Relaxed structures from a DFT study of a Si dangling bond (backed by three O) near the interface of SiO2 on Si(001) (model 4)

They can include metastable forms and reference structures, such as a clean host or a free molecule. Learned potentials proposed many of the starting structures, and made any amorphous part.

A periodic cell (H11O218Si330, charge -1), relaxed in HSE06:
559
Lattice="11.5491 11.5491 0 -11.5491 11.5491 0 0.6552 -0.0234 34.7783" pbc="T T T"
O -3.767 7.347 0.3
Si -1.052 11.555 0.26
Si 10.497 11.554 0.26
O -3.767 18.897 0.297
Si -5.384 11.207 0.38
Si 6.165 11.207 0.381
Si -5.321 7.715 0.584
Si 6.228 7.715 0.582
O -1.61 13.042 0.569
O 9.94 13.042 0.569
Si 1.324 3.948 0.819
Si -10.236 11.539 0.817
Si 1.314 11.539 0.818
Si 1.325 15.497 0.817
O -5.324 12.737 0.93
O 6.224 12.737 0.93
Si -1.064 4.195 0.956
Si -1.063 15.745 0.954
O -5.981 6.341 1.125
O 5.569 6.339 1.124
Si -0.903 7.706 1.116
Si 1.486 7.694 1.102
Si 1.485 19.244 1.101
Si -0.904 19.256 1.114
O -1.843 10.738 1.412
O 9.706 10.739 1.413
O -5.636 15.315 1.709
O 5.913 15.315 1.709
Si 1.87 1.948 2.042
Si -1.719 2.263 2.045
Si -5.548 9.549 2.048
Si 6.001 9.548 2.048
Si 1.871 13.497 2.042
Si -1.719 13.812 2.045
Si -9.611 9.692 2.206
Si 1.939 9.692 2.206
Si -5.576 13.74 2.2
Si 5.973 13.741 2.2
Si 1.988 5.716 2.254
Si -5.692 16.839 2.331
Si 5.857 16.839 2.331
Si 1.988 17.266 2.253
Si -1.601 5.9 2.385
Si -1.667 9.448 2.406
Si -1.601 17.45 2.383
Si -1.667 20.997 2.406
Si -7.544 9.595 3.379
Si 4.006 9.595 3.379
Si -7.641 13.429 3.357
Si 3.908 13.429 3.357
Si -3.669 5.718 3.516
Si -3.708 9.512 3.544
Si 7.841 9.512 3.544
Si -3.621 13.494 3.47
Si 7.928 13.494 3.47
Si -3.669 17.267 3.515
Si 0.092 1.922 3.557
Si 3.925 5.628 3.6
Si 0.092 13.472 3.557
Si 3.925 17.177 3.6
Si 0.219 5.747 3.786
Si 0.2 9.632 3.772
Si 0.219 17.296 3.785
Si 0.199 21.181 3.772
Si -7.571 7.666 4.812
Si 3.979 7.665 4.812
Si -7.551 11.518 4.776
Si -3.658 11.522 4.813
Si 3.999 11.518 4.776
Si 7.891 11.522 4.812
Si -3.642 3.811 4.906
Si -3.737 7.617 4.914
Si -7.626 15.251 4.904
Si 3.923 15.252 4.904
Si -3.642 15.36 4.906
Si -3.737 19.166 4.914
Si 0.146 3.775 5.008
Si -11.392 11.596 4.993
Si 0.157 11.596 4.993
Si 0.146 15.325 5.008
Si 0.195 7.686 5.068
Si 0.195 19.235 5.067
Si -5.674 7.653 6.225
Si 5.875 7.653 6.225
Si -5.616 11.54 6.158
Si 5.933 11.54 6.158
Si -5.635 15.334 6.194
Si 5.914 15.334 6.194
Si -1.782 3.805 6.324
Si 2.075 3.753 6.332
Si -1.805 7.655 6.284
Si 2.148 7.677 6.32
Si -9.418 11.535 6.258
Si -1.799 11.527 6.276
Si 2.131 11.535 6.258
Si 9.75 11.527 6.277
Si 2.075 15.303 6.332
Si -1.782 15.354 6.324
Si -1.805 19.204 6.285
Si 2.148 19.227 6.32
Si -5.637 9.607 7.55
Si -1.782 5.74 7.642
Si 2.109 5.719 7.633
Si -9.436 9.615 7.644
Si -1.793 9.586 7.617
Si 2.114 9.615 7.644
Si 5.912 9.606 7.55
Si -5.615 13.433 7.581
Si 5.934 13.433 7.581
Si -5.653 17.264 7.566
Si -1.782 17.29 7.642
Si 2.109 17.269 7.633
Si 5.896 17.264 7.566
Si -1.792 21.135 7.618
Si -9.443 13.408 7.683
Si -1.795 13.429 7.658
Si 2.106 13.409 7.683
Si 9.754 13.429 7.658
Si -3.731 5.736 8.941
Si -3.729 9.582 8.941
Si 7.821 9.581 8.941
Si -3.731 17.285 8.942
Si 0.148 1.866 8.992
Si 0.162 5.731 8.964
Si 4.023 5.715 8.986
Si -7.51 9.61 8.992
Si 0.148 9.579 8.962
Si 4.04 9.61 8.992
Si -7.506 13.448 8.995
Si -3.722 13.44 8.986
Si 0.148 13.417 8.992
Si 4.043 13.448 8.995
Si 7.827 13.44 8.987
Si 0.162 17.282 8.965
Si 4.023 17.265 8.986
Si 0.148 21.128 8.964
Si 0.154 3.813 10.331
Si 0.161 7.644 10.322
Si 4.032 7.649 10.327
Si -3.719 7.652 10.304
Si 7.831 7.651 10.305
Si -3.724 11.493 10.304
Si 0.125 11.494 10.333
Si 7.826 11.492 10.303
Si 11.675 11.494 10.335
Si -3.712 15.386 10.324
Si 0.153 15.363 10.331
Si 7.837 15.387 10.323
Si 0.161 19.193 10.325
Si 4.03 19.198 10.327
Si -7.514 11.536 10.352
Si 4.035 11.536 10.351
Si -7.515 15.365 10.369
Si 4.033 15.365 10.369
Si 2.069 11.496 11.649
Si -1.786 3.846 11.677
Si 2.079 3.809 11.688
Si -5.606 7.639 11.706
Si -1.785 7.647 11.654
Si 2.094 7.623 11.671
Si 5.944 7.637 11.707
Si -9.479 11.496 11.651
Si -5.594 11.527 11.71
Si -1.818 11.514 11.668
Si 5.955 11.527 11.708
Si 9.731 11.511 11.669
Si -5.589 15.388 11.729
Si -1.786 15.398 11.679
Si 2.079 15.36 11.688
Si 5.959 15.39 11.729
Si -1.785 19.195 11.658
Si 2.094 19.172 11.673
Si 2.044 1.865 13.003
Si -5.633 9.58 13.021
Si -1.784 9.574 12.992
Si 2.095 9.562 12.984
Si 5.918 9.58 13.02
Si 9.766 9.572 12.996
Si 2.042 13.414 13
Si -1.854 13.464 13.004
Si 9.695 13.462 13.005
Si 2.095 21.111 12.987
Si 2.096 5.716 13.079
Si 5.973 5.739 13.129
Si -1.776 5.757 13.074
Si -5.535 13.461 13.064
Si 6.015 13.461 13.061
Si -1.775 17.307 13.081
Si 2.093 17.265 13.081
Si 5.97 17.291 13.129
Si 0.062 1.89 14.308
Si -3.704 9.612 14.337
Si 0.168 9.593 14.304
Si 7.844 9.611 14.339
Si -7.523 13.351 14.262
Si 0.061 13.444 14.308
Si 4.026 13.352 14.255
Si 0.169 21.14 14.309
Si 0.152 5.77 14.433
Si -7.558 9.501 14.371
Si 3.991 9.502 14.366
Si 0.153 17.321 14.441
Si 4.025 5.69 14.457
Si -3.652 5.775 14.525
Si 7.89 13.547 14.54
Si -3.657 13.552 14.542
Si 4.021 17.243 14.459
Si -3.652 17.324 14.531
Si -7.499 11.45 15.644
Si 0.142 11.518 15.638
Si 4.052 11.452 15.636
Si 11.691 11.516 15.64
Si 0.045 3.783 15.701
Si -3.621 11.507 15.706
Si 7.93 11.504 15.709
Si -7.577 15.202 15.659
Si 3.969 15.201 15.653
Si 0.041 15.331 15.709
Si 3.988 7.626 15.806
Si 0.158 7.75 15.752
Si -3.716 7.775 15.781
Si 7.834 7.775 15.785
Si 3.977 19.176 15.814
Si 0.161 19.3 15.761
Si -3.552 3.938 16.054
Si -3.548 15.487 16.064
Si 2.006 3.364 16.825
Si 2.007 14.913 16.826
Si -9.45 11.834 16.863
Si 2.103 11.836 16.855
Si -1.774 8.141 17.047
Si -5.558 11.591 16.977
Si 5.989 11.588 16.975
Si -5.629 7.607 17.142
Si 5.921 7.61 17.148
Si -1.711 11.255 17.051
Si 9.839 11.253 17.056
Si -1.774 19.687 17.054
Si 2.045 7.71 17.15
O -4.778 15.551 17.178
O 6.77 15.553 17.171
Si 2.041 19.275 17.172
O 2.037 1.831 17.394
Si -1.598 3.956 17.398
O 2.038 13.378 17.397
Si -6.12 14.655 17.403
Si 5.429 14.653 17.391
Si -1.596 15.509 17.413
O -5.597 13.129 17.479
O 5.954 13.129 17.47
O -1.714 9.697 17.578
O 9.826 9.695 17.556
H -5.576 6.266 17.773
H 5.964 6.265 17.773
O 1.972 4.339 18.113
O 1.982 15.89 18.111
O -9.409 10.895 18.168
O 2.142 10.89 18.161
O -5.446 10.641 18.304
O 6.071 10.643 18.306
O -1.646 12.256 18.342
O 9.903 12.28 18.32
O -1.81 7.196 18.374
O -1.82 18.714 18.351
Si 1.849 5.878 18.567
Si 1.852 17.43 18.57
Si -5.943 9.185 18.837
Si 2.443 9.424 18.767
O -6.918 14.835 18.802
O 4.631 14.83 18.792
Si 2.44 20.99 18.802
Si -1.205 5.791 18.933
Si 5.6 9.183 18.85
Si -1.695 2.215 18.983
Si -1.708 13.758 18.98
Si -1.204 17.344 18.965
O -7.528 9.273 19.107
O 4.008 9.265 19.13
O 0.377 6.005 19.238
O 0.385 17.542 19.244
O 3.097 6.099 19.55
O 3.114 17.64 19.542
O -3.109 13.907 19.782
O 8.453 13.923 19.785
O -0.491 2.472 20.045
O -0.512 14.002 20.062
O -5.224 8.813 20.249
O 1.651 9.454 20.18
O 1.706 21.018 20.227
O 6.317 8.815 20.257
H -1.389 9.601 20.319
Si 4.588 14.342 20.341
O -1.903 5.543 20.373
Si -6.972 14.348 20.354
O -1.9 17.104 20.397
O 5.401 6.397 20.686
O -5.516 13.795 20.725
O 6.041 13.789 20.712
O 5.421 17.928 20.686
O -10.606 12.013 20.797
O 0.91 11.987 20.786
O -7.941 13.139 20.822
O 3.616 13.132 20.815
Si 3.962 17.261 20.844
Si 3.953 5.724 20.851
O 4.138 4.144 21.133
Si -3.994 13.965 21.129
Si 7.562 13.959 21.127
O 4.148 15.681 21.126
Si 0.162 1.752 21.348
Si -5.226 7.573 21.297
Si 6.329 7.574 21.306
Si 1.393 10.545 21.356
Si 0.148 13.29 21.355
Si 1.345 22.093 21.405
O -3.724 7.064 21.498
O -3.748 18.566 21.513
Si -1.244 20.877 21.451
Si -2.26 6.426 21.689
Si -1.189 9.239 21.724
Si -2.232 18.032 21.712
O -1.195 7.622 21.898
O -3.855 15.364 21.926
O 7.689 15.369 21.921
O -1.207 19.219 21.93
O 3.097 6.342 22.055
O 3.117 17.878 22.052
O 1.004 2.845 22.226
O -8.823 10.948 22.196
O 2.749 10.934 22.156
O -3.539 12.815 22.177
O 7.999 12.821 22.184
O 1.004 14.361 22.231
O 0.23 9.856 22.256
Si -7.943 12.313 22.264
Si 3.633 12.31 22.254
O 10.592 12.734 22.341
O 0.187 21.433 22.287
O -0.952 12.681 22.354
O 9.078 9.86 22.516
O -2.434 9.856 22.568
H -6.575 11.942 22.628
H 4.994 11.927 22.622
O -5.854 7.97 22.73
O 5.679 7.978 22.732
O -2.232 5.472 23.005
O -2.22 17.033 23.013
Si -2.282 12.941 23.201
Si 9.268 12.922 23.203
Si -3.124 4.156 23.322
Si -3.109 15.729 23.314
O -8.51 13.338 23.404
O 3.037 13.306 23.4
Si 1.913 2.933 23.581
Si 2.847 5.989 23.595
Si 1.922 14.463 23.583
Si 2.852 17.52 23.588
O -2.269 2.881 23.82
O 2.554 4.411 23.777
O -2.244 14.444 23.801
O 2.573 15.935 23.762
O 1.557 6.87 24.04
Si 8.774 10.232 24.022
O 1.563 18.388 24.034
Si -2.79 10.258 24.085
Si -6.156 7.542 24.255
Si 5.396 7.553 24.258
O -2.384 11.811 24.342
O 9.179 11.792 24.334
O 4.193 6.469 24.379
O -4.369 10.139 24.359
O 7.187 10.15 24.356
O 4.204 17.998 24.373
O -4.191 15.997 24.491
O 7.342 16.008 24.485
O 1.054 2.652 24.939
O -4.803 6.939 24.933
O 6.741 6.93 24.929
O 1.063 14.185 24.939
O 9.552 9.237 25.024
O -1.974 9.251 25.031
O -6.503 8.867 25.121
O 5.057 8.872 25.133
Si 0.923 7.071 25.499
Si 0.923 18.619 25.485
Si -4.306 5.577 25.632
Si -5.423 9.993 25.568
Si 6.148 10.002 25.562
Si -4.298 17.124 25.628
O -0.377 6.121 25.719
O -0.364 17.656 25.728
O 0.432 8.587 25.838
O 0.434 20.132 25.817
O -6.219 11.361 25.862
O 5.333 11.363 25.863
O -6.322 13.956 25.912
O 5.202 13.958 25.909
H -6.064 14.832 26.213
H 5.463 14.833 26.208
Si -1.06 9.045 26.332
Si -1.062 20.595 26.299
O -2.894 5.695 26.387
O -2.891 17.25 26.389
Si 0.934 2.305 26.504
O 2.106 6.566 26.479
Si 0.933 13.847 26.508
O 2.117 18.129 26.469
O -0.284 1.286 26.773
Si -6.042 12.658 26.81
Si 5.504 12.662 26.805
O -0.28 12.816 26.763
O -5.395 16.679 26.756
O 6.146 16.685 26.757
Si -1.486 6.254 26.899
O -4.57 9.533 26.886
O 6.986 9.547 26.894
Si -1.481 17.81 26.897
O -9.272 13.124 27.011
O 2.276 13.123 27.021
O -1.637 7.831 27.244
O -1.132 10.387 27.185
O 10.441 10.387 27.163
O -1.622 19.385 27.237
O 0.716 3.613 27.431
O -4.542 12.612 27.405
O 7.004 12.643 27.398
O 0.698 15.153 27.429
O -8.855 10.683 27.936
O 2.695 10.683 27.939
Si -0.889 11.812 27.865
Si 10.661 11.805 27.854
Si 2.604 6.582 28.001
Si 2.6 18.135 27.994
Si 5.729 5.916 28.116
O 4.136 6.101 28.12
O -7.026 12.568 28.112
O 4.525 12.569 28.114
Si 5.724 17.465 28.122
O 4.132 17.653 28.126
O -0.965 5.453 28.204
O 6.552 7.301 28.246
Si -8.61 12.271 28.194
Si 2.944 12.269 28.201
O -0.973 17.003 28.207
O -4.998 7.3 28.254
Si -5.115 8.915 28.274
Si 6.44 8.918 28.273
O -6.684 9.248 28.251
O 4.87 9.248 28.261
O 2.474 8.102 28.508
O -2.201 12.515 28.462
O 9.342 12.493 28.457
O 2.471 19.651 28.515
Si 0.372 4.634 28.629
Si 0.363 16.184 28.624
Si -8.202 9.429 28.705
Si 3.352 9.428 28.707
Si 7.827 12.897 28.748
Si -3.724 12.898 28.752
O 1.634 17.168 28.846
O 1.637 5.623 28.862
O 0.08 11.494 29.111
O 11.625 11.492 29.107
O -3.918 14.457 29.138
O 7.651 14.455 29.151
O -5.378 16.62 29.404
O 6.174 16.613 29.401
O -4.331 9.525 29.549
O 7.222 9.516 29.555
O -9.238 12.645 29.659
O 2.316 12.642 29.666
O 0.107 3.916 30.041
O -4.261 12.071 30.024
O 7.276 12.065 30.012
O 0.109 15.465 30.039
Si -4.817 15.317 30.153
Si 6.74 15.313 30.156
Si 0.953 0.475 30.338
O -8.134 9.731 30.272
O 3.409 9.728 30.275
Si 0.957 12.025 30.345
Si -4.24 10.629 30.74
Si 7.308 10.628 30.737
O -6.107 14.525 30.742
O 5.449 14.521 30.742
H -4.486 6.888 30.779
H 7.05 6.904 30.767
O 0.086 1.566 31.145
O 0.087 13.117 31.147
O -10.233 10.813 31.357
O 1.314 10.812 31.363
O -3.9 15.797 31.398
O 7.649 15.805 31.402
Si 0.127 3.148 31.454
O -4.669 7.483 31.507
O 6.88 7.485 31.508
Si 0.128 14.701 31.453
Si -9.017 9.779 31.602
Si 2.531 9.777 31.606
O -2.885 10.56 31.64
O 8.662 10.568 31.64
O -5.522 10.542 31.716
O 6.027 10.542 31.716
O 2.01 8.303 32.047
O 2.012 19.853 32.042
O 1.458 3.344 32.327
O 4.357 7.124 32.285
Si -6.537 14.174 32.267
Si 5.015 14.173 32.267
O 1.459 14.895 32.325
O 4.359 18.676 32.286
O -1.088 3.659 32.382
O -7.02 12.653 32.356
O 4.53 12.653 32.359
O -1.087 15.21 32.379
Si -5.637 7.02 32.706
Si 5.911 7.019 32.703
O -7.969 10.268 32.725
O 3.581 10.268 32.727
Si -6.612 11.136 32.741
Si 4.938 11.135 32.742
O 3.913 3.656 32.823
O 2.212 5.739 32.847
O 3.914 15.206 32.818
O 2.214 17.29 32.846
Si 2.867 7.212 32.897
Si 2.868 18.764 32.896
Si -4.358 15.769 32.962
Si 7.19 15.772 32.966
Si -2.338 10.312 33.146
Si 9.21 10.315 33.144
O -1.999 8.734 33.205
O -5.225 14.423 33.192
O 6.324 14.424 33.194
O -5.295 17.062 33.184
O 6.254 17.065 33.19
O -2.001 20.285 33.202
Si 2.456 4.183 33.263
O -1.471 6.126 33.314
Si 2.459 15.733 33.26
O -1.472 17.676 33.312
O -0.956 11.083 33.566
O 10.593 11.083 33.567
Si -1.525 4.525 33.684
Si -1.526 16.075 33.681
O -3.094 4.184 33.945
O -5.384 8.035 33.945
O 6.163 8.032 33.945
O -3.094 15.733 33.941
Si -1.757 7.476 34.183
O -3.463 10.802 34.211
O 8.086 10.803 34.212
Si -1.758 19.027 34.18
O -6.067 11.098 34.252
O 5.482 11.097 34.253
H -8.806 11.556 34.348
H 2.744 11.555 34.348
O 2.904 7.694 34.431
O 2.902 19.246 34.429
